Relaxed crystal structures

Ge2Br (P-3m1), relaxed in r2SCAN+D4:
{"group": "P-3m1", "cell": {"a": 4.039, "c": 11.574}, "sites": [["Ge", "2c", 0, 0, 0.1059], ["Ge", "2d", "1/3", "2/3", 0.1727], ["Br", "2d", "1/3", "2/3", 0.3724]]}

Ge2Cl (P-3m1), relaxed in r2SCAN+D4:
{"group": "P-3m1", "cell": {"a": 4.03, "c": 11.102}, "sites": [["Ge", "2c", 0, 0, 0.1102], ["Ge", "2d", "1/3", "2/3", 0.1796], ["Cl", "2d", "1/3", "2/3", 0.3737]]}

GeSe (P63mc), relaxed in r2SCAN+D4:
{"group": "P6_3mc", "cell": {"a": 3.754, "c": 15.694}, "sites": [["Se", "2b", "1/3", "2/3", 0], ["Ge", "2a", 0, 0, 0.0851], ["Ge", "2b", "1/3", "2/3", 0.7091], ["Se", "2b", "1/3", "2/3", 0.2943]]}

GeSe (Pnma), relaxed in r2SCAN+D4:
{"group": "Pnma", "cell": {"a": 8.546, "b": 3.801, "c": 5.933}, "sites": [["Ge", "4c", 0.363, 0.25, 0.9635], ["Se", "4c", 0.3305, 0.25, 0.3873]]}

LiGe2Cl3 (P-3m1), relaxed in r2SCAN+D4:
{"group": "P-3m1", "cell": {"a": 4.068, "c": 21.837}, "sites": [["Li", "2d", "1/3", "2/3", 0.0485], ["Cl", "2d", "2/3", "1/3", 0.0637], ["Cl", "2d", "1/3", "2/3", 0.206], ["Ge", "2d", "1/3", "2/3", 0.3048], ["Ge", "2d", "2/3", "1/3", 0.3367], ["Cl", "2d", "2/3", "1/3", 0.4356]]}

LiGe2BrCl2 (P-3m1), relaxed in r2SCAN+D4:
{"group": "P-3m1", "cell": {"a": 4.074, "c": 22.422}, "sites": [["Li", "2d", "1/3", "2/3", 0.0471], ["Cl", "2d", "2/3", "1/3", 0.062], ["Br", "2d", "1/3", "2/3", 0.2066], ["Ge", "2d", "1/3", "2/3", 0.3097], ["Ge", "2d", "2/3", "1/3", 0.341], ["Cl", "2d", "2/3", "1/3", 0.4373]]}

CuGe2ICl2 (P-3m1), relaxed in r2SCAN+D4:
{"group": "P-3m1", "cell": {"a": 4.106, "c": 22.854}, "sites": [["Cu", "2d", "1/3", "2/3", 0.0297], ["I", "2d", "2/3", "1/3", 0.0832], ["Cl", "2d", "1/3", "2/3", 0.2198], ["Ge", "2d", "1/3", "2/3", 0.3146], ["Ge", "2d", "2/3", "1/3", 0.3442], ["Cl", "2d", "2/3", "1/3", 0.4388]]}
